Relaxed structures: amorphous SiO2/HfO2 with an oxide layer of 50% B and 50% Te

Each slab has the added oxide between SiO2 below and HfO2 above. Learned potentials melted, quenched and relaxed it. DFT then relaxed only its middle, for up to 12 steps.

A slab (B4Hf24O110Si24Te4), relaxed in r2SCAN:
166
Lattice="10.5 0 0 0 10.5 0 0 0 29" pbc="T T F"
O 4.682 3.587 5.086
O 3.889 1.062 5.17
O 7.399 4.626 5.198
O 5.248 6.187 5.164
O 4.439 8.883 5.261
O 2.062 2.992 5.523
O 0.279 1.008 5.603
Si 5.783 4.693 5.582
Si 3.622 2.554 5.809
O 9.86 3.636 5.774
O 9.553 6.292 5.932
O 8.658 9.953 5.859
Si 5.192 7.603 5.958
Si 4.602 10.347 5.968
O 6.201 0.14 6.135
Si 0.587 2.57 6.095
Si 8.778 4.847 6.099
O 6.732 8.081 6.236
O 0.325 8.695 6.37
Si 10.162 10.208 6.4
Si 7.301 9.563 6.638
Si 10.303 7.266 7.024
O 5.727 4.439 7.174
O 4.367 7.405 7.329
O 3.867 2.398 7.429
O 4.069 10.345 7.513
O 8.222 4.952 7.645
O 1.017 6.368 7.64
O 0.714 2.523 7.711
O 10.142 0.188 7.954
O 7.586 9.566 8.241
Si 6.739 4.906 8.332
O 9.318 7.638 8.268
Si 4.22 1.172 8.455
Si 10.347 1.604 8.722
Si 4.479 6.776 8.802
O 8.864 2.203 8.956
O 5.913 6.074 9.001
O 3.157 5.901 9.131
O 5.669 1.246 9.164
Si 1.573 6.316 9.197
Si 8.488 8.649 9.25
O 6.82 3.798 9.492
O 3.147 1.052 9.652
O 4.751 8.013 9.835
O 1.542 7.799 9.885
O 0.639 1.565 10.09
Si 8.024 2.949 10.11
O 0.712 5.274 10.114
O 7.49 7.722 10.132
O 9.313 9.561 10.318
Si 6.056 0.893 10.712
Si 6.084 8.253 10.753
O 8.975 3.982 10.895
O 6.349 9.839 10.907
O 7.325 1.834 11.086
Si 3.295 0.63 11.215
Si 10.388 4.632 11.368
Si 1.931 8.37 11.365
O 3.067 9.534 11.356
O 4.762 1.162 11.665
Si 0.731 1.802 11.679
Si 9.72 9.774 11.901
O 0.657 3.367 12.042
O 0.622 8.958 12.086
O 2.206 1.348 12.157
O 2.485 7.091 12.186
O 5.788 7.529 12.16
O 10.07 0.852 12.264
O 10.108 5.709 12.526
O 8.605 9.343 12.93
B 3.334 6.648 13.143
O 3.293 5.286 13.387
B 5.357 7.993 13.393
O 7.884 5.048 13.847
O 4.151 7.498 13.847
Te 6.815 3.377 13.947
Si 9.374 5.671 13.996
O 6.104 8.833 14.118
O 5.765 1.748 14.606
O 9.297 7.165 14.57
Hf 8.006 8.643 14.73
O 5.57 4.54 14.911
Te 3.646 4.351 15.035
O 10.227 4.774 15.056
O 8.061 2.739 15.279
O 8.425 10.261 15.911
Hf 6.741 1.035 16.129
O 3.229 5.683 16.175
Te 2.608 9.898 16.18
O 0.807 9.33 16.319
O 7.116 7.865 16.393
Hf 9.66 3.449 16.518
O 2.426 1.133 16.841
O 10.244 1.643 16.813
Te 0.881 6.337 16.892
B 6.339 8.522 17.228
O 5.939 9.886 17.154
O 6.389 2.367 17.391
O 0.865 4.486 17.432
Hf 9.895 10.346 17.493
O 9.665 6.694 17.642
O 3.163 9.16 17.805
O 8.702 3.849 18.12
O 5.286 4.843 18.38
O 5.79 7.965 18.377
O 1.771 6.66 18.533
O 4.486 1.125 18.71
O 8.533 9.125 18.713
Hf 2.325 1.366 18.899
O 0.884 10.244 18.895
Hf 5.395 2.965 18.974
O 3.129 3.189 19.009
O 8.793 0.897 19.077
Hf 4.913 9.711 19.263
B 8.028 10.254 19.335
O 0.636 2.613 19.544
Hf 1.682 4.503 19.523
Hf 5.14 6.371 19.534
Hf 9.03 6.942 19.536
Hf 1.877 8.576 19.707
Hf 8.928 2.978 19.832
O 3.824 8.011 19.928
O 6.827 10.307 19.985
O 7.004 2.788 20.088
O 10.208 5.23 20.081
O 7.099 6.17 20.115
O 3.372 5.447 20.193
O 0.043 7.92 20.177
O 3.113 10.432 20.162
O 1.693 4.065 21.734
O 5.191 4.065 21.733
O 8.687 4.067 21.736
O 1.702 9.315 21.73
O 5.203 9.315 21.735
O 8.698 9.317 21.731
O 1.695 1.344 21.924
O 5.196 1.343 21.931
O 8.695 1.347 21.928
O 1.696 6.594 21.928
O 5.198 6.594 21.93
O 8.697 6.594 21.929
Hf 3.445 0.23 22.214
Hf 6.946 0.23 22.217
Hf 10.445 0.232 22.21
Hf 3.446 5.481 22.215
Hf 6.945 5.479 22.218
Hf 10.445 5.481 22.217
Hf 1.692 2.816 23.317
Hf 5.192 2.818 23.319
Hf 8.692 2.817 23.321
Hf 1.699 8.068 23.316
Hf 5.2 8.068 23.32
Hf 8.699 8.068 23.318
O 3.44 1.673 23.74
O 6.944 1.67 23.745
O 10.445 1.669 23.741
O 3.441 4.115 23.691
O 6.936 4.112 23.694
O 10.438 4.112 23.691
O 3.448 6.924 23.74
O 6.95 6.92 23.745
O 10.449 6.922 23.744
O 3.45 9.366 23.691
O 6.951 9.364 23.693
O 10.448 9.364 23.683

A slab (B4Hf24O110Si24Te4), relaxed in r2SCAN:
166
Lattice="10.5 0 0 0 10.5 0 0 0 29" pbc="T T F"
O 6.951 3.549 5.019
O 6.337 0.711 5.089
O 8.089 6.135 5.344
O 4.456 2.57 5.389
O 9.718 8.455 5.401
Si 6.037 2.273 5.53
O 7.079 8.586 5.571
O 1.895 8.942 5.553
O 0.237 0.528 5.696
Si 8.378 7.651 5.936
O 2.039 2.406 6.026
Si 7.242 4.876 5.991
Si 0.393 9.435 5.995
Si 6.135 9.835 6.01
O 3.613 6.975 6.08
O 4.548 9.423 6.06
O 5.799 5.492 6.385
Si 3.227 8.515 6.408
O 9.952 2.892 6.517
Si 0.662 1.818 6.602
Si 3.451 2.865 6.645
O 3.433 4.455 6.927
Si 4.321 5.8 6.951
O 6.229 2.314 7.128
O 8.01 4.345 7.336
O 8.595 7.397 7.524
O 6.647 10.227 7.507
O 0.296 9.447 7.608
Si 8.977 3.139 7.799
O 2.76 8.645 7.982
Si 6.831 1.205 8.129
O 3.767 2.085 8.062
O 0.946 1.65 8.213
O 8.358 1.677 8.23
O 4.397 6.359 8.447
Si 1.286 8.733 8.669
O 0.512 7.299 8.846
Si 8.046 7.403 9.032
O 9.848 3.439 9.161
O 6.479 7.492 9.253
O 5.993 1.539 9.465
Si 4.417 1.98 9.535
Si 0.461 2.319 9.621
O 8.787 6.054 9.674
Si 5.405 6.349 9.686
O 6.233 4.944 9.945
O 8.973 8.398 9.957
Si 10.002 7.084 10.093
O 1.316 9.427 10.136
O 3.751 0.74 10.321
O 4.105 3.385 10.273
O 10.369 1.12 10.549
O 1.609 2.965 10.528
O 4.638 6.711 11.05
O 2.335 5.334 11.139
Si 2.828 3.799 11.238
Si 0.723 10.456 11.278
Te 7.157 4.265 11.514
O 0.032 6.712 11.541
Si 3.558 0.323 11.861
O 1.983 0.528 12.123
O 6.386 2.728 12.091
O 6.63 7.512 12.408
O 4.148 9.414 12.392
O 10.334 9.714 12.369
Te 1.667 6.638 12.504
Si 5.303 6.619 12.521
O 3.346 3.467 12.732
O 5.925 5.091 12.747
O 4.557 1.078 12.948
O 1.004 5.075 13.424
O 6.338 9.909 13.36
B 4.926 10.169 13.418
O 4.215 6.776 13.686
Si 7.048 8.473 13.658
O 8.63 8.502 13.74
Si 10.164 8.989 13.812
O 0.639 7.709 13.936
Hf 4.952 3.011 13.972
B 1.59 4.786 14.64
O 4.371 10.012 14.768
O 6.635 2.376 14.941
Te 7.975 1.042 15.018
O 6.46 7.742 14.966
O 10.324 9.922 15.11
O 4.688 4.653 15.161
O 2.372 5.778 15.194
Si 3.983 6.1 15.203
O 1.272 3.682 15.339
O 3.902 1.92 15.387
B 3.791 0.458 15.736
O 7.056 10.199 15.919
O 2.36 0.385 16.083
Te 10.162 6.333 16.3
O 4.106 7.266 16.332
Hf 5.486 8.907 16.269
Hf 2.173 2.321 16.5
O 9.029 1.306 16.555
O 9.474 8.008 16.837
O 4.411 0.02 17.003
Hf 10.165 10.095 17.116
O 8.739 5.602 17.159
O 0.848 1.321 17.816
O 0.876 6.102 17.811
O 1.385 9.116 17.875
O 6.32 8.628 18.047
O 3.21 2.268 18.178
O 6.574 5.81 18.205
Hf 2.791 0.038 18.403
Hf 7.896 7.248 18.363
Hf 2.501 7.324 18.447
O 8.757 9.518 18.571
O 3.728 5.869 18.828
O 3.746 8.769 19.028
O 9.99 3.822 19.5
B 8.457 10.462 19.521
O 4.522 0.548 19.748
Hf 5.415 5.622 19.692
O 9.392 0.884 19.813
Hf 0.411 2.106 19.767
Hf 0.163 5.619 19.83
O 9.175 6.785 19.761
Hf 5.578 9.296 19.813
O 5.345 3.685 19.965
Hf 3.889 2.409 20.103
O 1.957 0.682 20.19
O 1.677 7.06 20.198
O 7.224 10.49 20.165
O 2.043 3.535 20.318
O 6.546 7.408 20.256
O 0.436 2.054 21.908
O 5.684 2.055 21.915
O 0.436 5.555 21.909
O 5.685 5.554 21.915
O 0.436 9.054 21.91
O 5.686 9.054 21.914
O 2.963 2.05 22.11
O 8.211 2.05 22.11
O 2.963 5.55 22.108
O 8.212 5.551 22.109
O 2.964 9.05 22.106
O 8.213 9.049 22.11
Hf 1.851 0.299 22.393
Hf 7.1 0.299 22.399
Hf 1.85 3.8 22.393
Hf 7.099 3.8 22.398
Hf 1.85 7.3 22.392
Hf 7.099 7.3 22.398
Hf 4.436 2.048 23.499
Hf 9.688 2.049 23.494
Hf 4.435 5.549 23.499
Hf 9.687 5.549 23.495
Hf 4.435 9.048 23.497
Hf 9.688 9.048 23.496
O 0.483 0.303 23.866
O 3.291 0.299 23.921
O 5.731 0.301 23.871
O 8.543 0.299 23.922
O 0.483 3.801 23.865
O 3.29 3.8 23.921
O 5.731 3.801 23.873
O 8.543 3.8 23.921
O 0.483 7.302 23.867
O 3.29 7.299 23.92
O 5.731 7.303 23.872
O 8.542 7.299 23.923

A slab (B4Hf24O110Si24Te4), relaxed in r2SCAN:
166
Lattice="10.5 0 0 0 10.5 0 0 0 29" pbc="T T F"
O 7.549 8.555 5.041
O 9.002 6.321 5.223
O 10.416 8.448 5.178
O 5.518 10.246 5.386
O 6.22 2.295 5.573
Si 8.935 7.883 5.582
O 3.552 1.296 5.683
O 8.865 1.651 5.766
O 2.024 6.709 5.835
O 2.268 9.375 5.795
O 0.997 1.225 5.911
O 8.237 4.099 6.032
O 0.493 4.634 5.981
Si 5.123 1.172 6.063
Si 1.264 8.144 6.082
Si 6.49 9.203 6.12
Si 2.34 0.419 6.317
Si 7.66 2.62 6.285
Si 9.44 5.14 6.251
Si 10.136 1.412 6.736
Si 1.809 5.321 6.702
O 3.163 4.462 7.004
O 5.609 8.139 6.976
O 8.773 8.165 7.191
O 7.305 10.165 7.168
O 9.89 0.076 7.614
O 0.75 8.021 7.631
O 5.156 1.197 7.701
O 9.471 5.821 7.728
O 10.246 2.674 7.765
O 2.434 0.303 7.927
O 7.465 2.416 7.889
Si 8.641 9.618 7.893
O 1.423 5.681 8.254
O 5.323 3.706 8.401
Si 4.047 4.688 8.396
O 4.529 6.225 8.407
Si 0.167 6.698 8.427
Si 5.025 7.752 8.452
Si 6.013 2.256 8.598
O 3.753 8.69 8.868
Si 2.821 9.964 9.236
Si 10.078 2.975 9.364
O 6.237 7.873 9.547
O 8.423 9.43 9.463
O 3.354 4.319 9.825
O 10.32 7.142 9.895
O 6.258 1.549 10.002
O 1.06 3.178 10.003
O 9.236 4.269 9.973
O 9.354 1.71 10.063
O 1.447 9.631 10.076
O 3.672 0.433 10.19
Si 7.308 8.739 10.43
Si 2.342 3.63 10.868
O 6.533 9.83 11.277
Si 9.829 7.326 11.412
O 8.261 7.8 11.411
Si 6.314 0.995 11.546
Si 9.096 4.517 11.593
Si 1.004 9.834 11.633
Si 3.476 0.839 11.746
Si 9.281 1.593 11.684
O 2.859 2.35 11.718
O 5.869 2.92 11.925
O 10.397 0.463 12.007
O 2.101 4.754 12.065
O 7.629 4.973 12.083
O 9.951 5.837 12.084
O 0.32 8.418 12.129
O 7.82 1.206 12.225
O 9.626 3.115 12.273
O 4.92 0.751 12.422
O 2.368 10.312 12.399
Te 5.868 4.576 12.664
Te 1.678 4.377 13.919
O 3.379 3.835 14.437
O 6.224 4.299 14.467
Te 8.751 9.375 14.536
O 1.64 6.147 14.561
O 9.688 0.522 14.753
O 6.973 10.103 14.858
O 6.752 7.788 15.231
B 6.173 9.087 15.38
B 0.036 0.795 15.851
O 4.054 6.044 15.925
Hf 4.809 4.085 15.964
Te 2.777 7.341 16.1
O 5.059 9.26 16.067
O 0.085 2.105 16.213
O 4.897 2.118 16.237
O 9.053 8.709 16.249
O 7.732 5.953 16.353
B 7.033 7.141 16.417
O 0.646 10.312 16.559
B 7.627 4.795 17.048
O 6.484 4.138 17.299
O 1.508 6.623 17.419
O 6.656 7.691 17.612
O 8.756 4.299 17.781
O 3.683 7.766 17.842
O 3.833 3.841 17.874
O 6.235 0.417 18.01
O 8.906 0.578 17.966
Hf 10.056 9.375 18.023
O 3.68 0.297 18.079
Hf 4.845 1.944 18.146
Hf 10.074 2.341 18.142
Hf 5.13 9.211 18.143
O 9.363 7.443 18.31
O 0.891 3.878 18.39
Hf 10.39 5.709 18.479
O 0.841 1.247 19.097
O 1.28 9.029 19.142
Hf 7.578 0.489 19.516
Hf 2.653 4.133 19.481
Hf 2.553 7.404 19.509
Hf 7.663 7.443 19.525
Hf 2.411 0.258 19.586
O 6.321 2.372 19.586
Hf 7.431 4.061 19.604
O 6.561 5.796 19.617
O 6.488 9.115 19.713
O 3.473 2.218 19.937
O 8.891 2.366 19.914
O 1.236 5.883 19.887
O 9.006 9.385 19.937
O 9.052 5.602 20.03
O 3.741 5.741 20.004
O 3.773 9.121 20.034
O 7.83 0.489 21.642
O 7.827 3.997 21.643
O 7.827 7.489 21.642
O 2.58 0.49 21.651
O 2.575 3.993 21.653
O 2.576 7.49 21.652
O 5.105 0.488 21.843
O 10.357 0.486 21.841
O 5.102 3.989 21.848
O 10.355 3.985 21.844
O 5.104 7.488 21.848
O 10.355 7.485 21.846
Hf 3.992 2.237 22.136
Hf 9.245 2.234 22.126
Hf 3.99 5.739 22.138
Hf 9.241 5.735 22.129
Hf 3.993 9.238 22.136
Hf 9.244 9.234 22.127
Hf 1.327 0.484 23.234
Hf 6.581 0.486 23.228
Hf 1.325 3.984 23.237
Hf 6.58 3.988 23.23
Hf 1.327 7.484 23.237
Hf 6.581 7.486 23.231
O 2.623 2.238 23.608
O 7.875 2.24 23.596
O 2.62 5.739 23.611
O 7.873 5.74 23.604
O 2.622 9.237 23.607
O 7.875 9.237 23.599
O 0.18 2.233 23.658
O 5.435 2.237 23.657
O 0.179 5.733 23.659
O 5.433 5.738 23.661
O 0.18 9.236 23.658
O 5.434 9.239 23.659

A slab (B4Hf24O110Si24Te4), relaxed in r2SCAN:
166
Lattice="10.5 0 0 0 10.5 0 0 0 29" pbc="T T F"
O 5.884 4.93 5.096
O 6.747 2.186 5.182
O 7.482 9.965 5.248
O 4.007 6.961 5.38
O 6.456 7.503 5.394
O 4.28 2.982 5.545
O 2.08 8.963 5.588
O 2.395 1.121 5.664
O 1.711 3.65 5.748
O 1.597 6.34 5.718
Si 5.82 3.424 5.752
Si 5.43 6.338 5.823
Si 7.099 0.85 6.048
Si 2.645 7.499 6.07
O 8.898 7.745 6.106
Si 7.484 8.54 6.06
Si 2.865 2.581 6.185
O 9.919 5.189 6.167
Si 1.023 4.974 6.359
Si 1.762 10.338 6.419
O 0.201 0.15 6.748
O 5.765 0.5 6.948
Si 9.241 6.435 6.997
O 8.332 1.097 7.068
O 6.34 3.605 7.293
O 5.428 6.012 7.439
O 7.07 8.876 7.608
O 7.943 5.783 7.688
O 2.886 7.628 7.674
O 3.097 2.569 7.784
Si 9.657 0.679 7.878
O 2.472 10.2 7.862
O 1.308 4.886 7.961
Si 6.574 5.019 8.075
O 10.321 6.966 8.118
Si 6.027 9.979 8.198
Si 3.154 8.936 8.596
O 10.076 2.051 8.673
O 4.735 9.194 8.726
Si 0.574 5.852 9.032
O 9.504 9.991 8.985
Si 3.122 2.679 9.353
O 6.591 0.166 9.541
O 4.374 3.61 9.673
O 6.489 4.914 9.685
O 9.815 5.22 9.833
O 1.681 3.261 9.867
O 2.496 8.796 10.042
Si 0.319 2.38 10.102
O 1.668 6.268 10.126
O 3.367 1.28 10.166
O 6.867 2.53 10.404
Si 5.759 3.699 10.503
Si 9.261 9.594 10.554
O 8.276 8.316 10.783
Si 7.035 0.981 10.864
O 0.925 1.177 11
O 9.819 3.1 11.139
O 8.543 0.434 11.194
O 0.155 9.152 11.262
Si 9.694 4.688 11.351
Si 2.482 1.148 11.541
Si 1.757 8.937 11.466
Te 6.669 7.484 11.564
Si 1.772 6.069 11.737
O 5.245 3.877 12.026
O 5.656 8.87 12.02
O 2.966 5.084 12.123
O 8.296 5.117 12.054
O 6.156 0.935 12.224
O 0.373 5.394 12.231
O 2.485 10.188 12.238
O 1.969 7.567 12.32
O 2.949 2.404 12.469
Si 3.763 3.814 12.746
O 7.233 7.078 13.396
B 6.386 0.978 13.561
O 9.359 3.585 13.851
Te 8.308 5.472 13.972
O 7.673 1.167 14.05
O 3.944 4.018 14.312
O 5.368 0.769 14.428
O 6.816 4.458 14.37
Te 9.322 1.898 14.598
O 0.05 8.051 15.599
B 5.065 1.228 15.705
Hf 5.282 4.405 15.693
O 4.099 6.355 15.838
O 5.418 2.477 16.09
Te 5.459 7.726 16.085
B 0.152 9.357 16.088
O 8.777 2.494 16.258
O 6.635 6.245 16.341
O 9.443 10.01 16.313
O 1.375 9.835 16.407
O 4.381 0.346 16.509
B 0.213 7.117 16.587
O 9.751 6.169 16.734
O 1.26 7.316 17.537
O 4.721 4.691 17.644
O 4.216 8.126 17.614
Hf 2.933 10.129 17.635
O 6.788 8.295 17.706
O 1.948 4.702 17.782
O 6.954 1.03 17.893
Hf 3.262 6.106 17.903
O 2.173 1.318 18.043
Hf 8.244 9.92 17.973
O 7.487 4.484 18.099
Hf 8.278 6.415 18.125
Hf 8.332 2.602 18.211
O 9.281 8.307 18.598
O 10.143 3.081 18.825
O 9.399 0.749 18.861
O 4.446 9.996 19.319
Hf 0.794 1.312 19.387
Hf 5.777 4.52 19.385
Hf 0.858 4.566 19.379
O 9.868 6.017 19.41
Hf 0.535 7.826 19.439
Hf 5.667 1.131 19.493
O 4.736 2.823 19.517
O 4.597 6.352 19.495
Hf 5.586 8.204 19.459
O 1.518 9.703 19.57
O 7.095 6.495 19.827
O 7.225 2.745 19.943
O 1.972 6.388 19.87
O 7.057 9.762 19.888
O 1.849 2.906 20.051
O 0.707 1.098 21.549
O 0.705 8.084 21.549
O 5.956 8.086 21.547
O 5.958 1.096 21.551
O 0.703 4.586 21.559
O 5.954 4.585 21.553
O 3.231 1.088 21.74
O 8.481 1.092 21.747
O 3.227 8.082 21.737
O 8.479 8.09 21.744
O 3.228 4.585 21.753
O 8.479 4.589 21.756
Hf 2.111 2.836 22.039
Hf 7.363 2.839 22.041
Hf 2.111 6.333 22.038
Hf 7.363 6.338 22.036
Hf 2.116 9.836 22.026
Hf 7.366 9.84 22.034
Hf 4.697 1.085 23.13
Hf 9.951 1.089 23.134
Hf 4.699 4.583 23.136
Hf 9.947 4.588 23.142
Hf 4.696 8.083 23.126
Hf 9.947 8.089 23.131
O 0.739 2.835 23.513
O 5.987 2.837 23.51
O 0.738 6.34 23.51
O 5.987 6.337 23.502
O 0.739 9.84 23.493
O 5.987 9.836 23.498
O 3.548 2.831 23.565
O 8.8 2.838 23.57
O 3.549 6.338 23.562
O 8.798 6.343 23.564
O 3.548 9.833 23.551
O 8.8 9.839 23.562

A slab (B4Hf24O110Si24Te4), relaxed in r2SCAN:
166
Lattice="10.5 0 0 0 10.5 0 0 0 29" pbc="T T F"
O 0.84 8.941 5.054
O 9.098 7.178 5.296
O 3.725 9.862 5.317
O 5.346 7.885 5.373
O 6.382 10.398 5.508
O 1.665 0.791 5.621
O 8.989 4.465 5.559
O 8.192 1.866 5.714
O 4.191 5.452 5.75
O 2.261 3.598 5.785
O 6.791 5.821 5.774
Si 9.937 8.491 5.833
Si 2.143 9.735 5.758
Si 5.168 9.394 5.941
O 8.937 9.77 5.923
Si 8.383 5.905 6.043
Si 7.77 0.373 6.222
Si 5.375 6.476 6.172
Si 1.586 2.216 6.383
Si 9.028 3.075 6.41
O 0.037 2.566 6.589
Si 2.922 4.879 6.577
O 1.899 6.135 6.816
O 2.336 8.826 7.119
O 10.449 7.977 7.288
Si 1.474 7.513 7.596
O 5.347 9.317 7.569
O 8.534 5.994 7.668
O 7.542 0.557 7.817
O 2.355 1.893 7.769
O 5.153 6.781 7.769
O 8.458 3.424 7.908
O 3.437 4.273 8.008
Si 5.214 8.133 8.684
Si 2.932 2.97 8.823
Si 8.52 4.809 8.779
O 1.395 6.677 9.141
Si 8.266 0.481 9.32
O 9.897 0.662 9.308
O 1.574 3.747 9.319
O 7.168 4.967 9.634
O 3.93 8.654 9.639
O 4.104 2.411 9.718
O 9.857 4.995 9.655
Si 0.965 5.192 9.822
O 6.326 7.835 9.767
O 1.94 10.484 9.895
O 8.137 9.509 10.04
O 7.637 1.667 10.251
Si 0.524 0.579 10.48
Si 3.179 9.703 10.642
Si 7.435 8.278 10.837
O 0.715 2.058 11.113
Si 7.251 5.379 11.197
O 8.11 6.812 11.246
O 4.173 0.352 11.254
Si 4.258 1.979 11.275
O 1.295 4.852 11.408
Si 7.311 2.423 11.664
O 0.115 10.016 11.664
O 7.842 3.976 11.829
O 5.692 2.42 11.85
Si 1.489 3.269 11.911
O 5.787 5.62 11.862
O 3.052 2.771 12.014
O 2.523 9.011 11.978
O 6.873 8.875 12.24
O 8.028 1.596 12.831
Si 1.126 9.35 12.762
B 5.654 5.885 13.205
O 0.865 3.258 13.382
O 0.585 7.982 13.417
O 6.772 6.405 13.903
O 4.588 5.67 13.989
O 1.379 10.457 13.96
Te 7.328 8.476 14.1
Si 8.168 1.012 14.328
O 9.59 0.207 14.39
O 5.415 8.405 14.452
Te 10.472 6.581 14.627
O 7.041 10.361 14.555
B 0.373 0.63 14.654
O 1.556 5.666 14.802
Hf 1.197 3.569 15.238
O 8.07 2.16 15.424
Te 3.969 9.313 15.397
O 0.628 1.604 15.559
O 3.09 3.144 15.617
Hf 5.406 6.29 15.739
O 9.932 4.475 15.807
O 6.566 4.635 16.237
O 7.182 7.48 16.221
O 0.012 7.675 16.173
O 4.778 0.148 16.407
O 3.994 7.788 16.438
B 3.835 3.603 16.613
Hf 8.324 3.714 16.606
O 4.143 4.927 16.802
O 4.351 2.785 17.665
O 7.25 10.234 17.948
O 1.595 2.636 18.039
O 6.858 2.595 18.003
O 1.923 9.485 17.963
Hf 5.555 0.863 18.13
O 1.642 6.295 18.072
O 5.707 6.46 18.139
Hf 7.599 7.048 18.067
Hf 0.669 7.943 18.087
O 8.144 5.201 18.158
Te 0.258 1.311 18.336
O 9.483 2.822 18.255
Hf 5.723 4.446 18.288
O 9.208 8.278 18.808
O 4.868 9.436 18.763
O 3.958 1.045 19.525
O 4.035 4.525 19.534
B 5.222 8.31 19.452
Hf 2.879 2.82 19.592
Hf 2.951 9.676 19.65
Hf 8.085 9.814 19.624
Hf 7.964 2.62 19.703
Hf 2.702 6.057 19.699
O 9.342 0.886 19.794
O 6.562 8.154 19.878
O 1.442 0.946 19.982
O 4.091 7.726 19.97
O 6.719 0.984 20.105
O 6.663 4.133 20.11
O 1.484 7.983 20.085
O 1.584 4.404 20.186
O 2.634 2.664 21.769
O 7.882 2.675 21.76
O 2.635 6.17 21.767
O 7.885 6.161 21.76
O 2.632 9.666 21.768
O 7.88 9.663 21.76
O 0.108 2.668 21.955
O 5.356 2.668 21.955
O 0.111 6.169 21.96
O 5.359 6.167 21.953
O 0.106 9.668 21.954
O 5.354 9.668 21.956
Hf 6.471 0.918 22.243
Hf 6.479 4.417 22.246
Hf 6.474 7.918 22.242
Hf 1.225 0.918 22.251
Hf 1.228 4.418 22.251
Hf 1.227 7.919 22.253
Hf 9.14 2.667 23.344
Hf 3.896 6.166 23.349
Hf 9.14 6.165 23.346
Hf 9.138 9.666 23.343
Hf 3.893 2.666 23.351
Hf 3.89 9.666 23.351
O 2.599 0.916 23.722
O 7.848 0.919 23.709
O 2.604 4.419 23.721
O 7.851 4.419 23.721
O 2.602 7.919 23.724
O 7.85 7.915 23.712
O 5.042 0.917 23.775
O 10.289 0.917 23.773
O 5.046 4.417 23.773
O 10.293 4.415 23.774
O 5.044 7.916 23.772
O 10.29 7.919 23.776
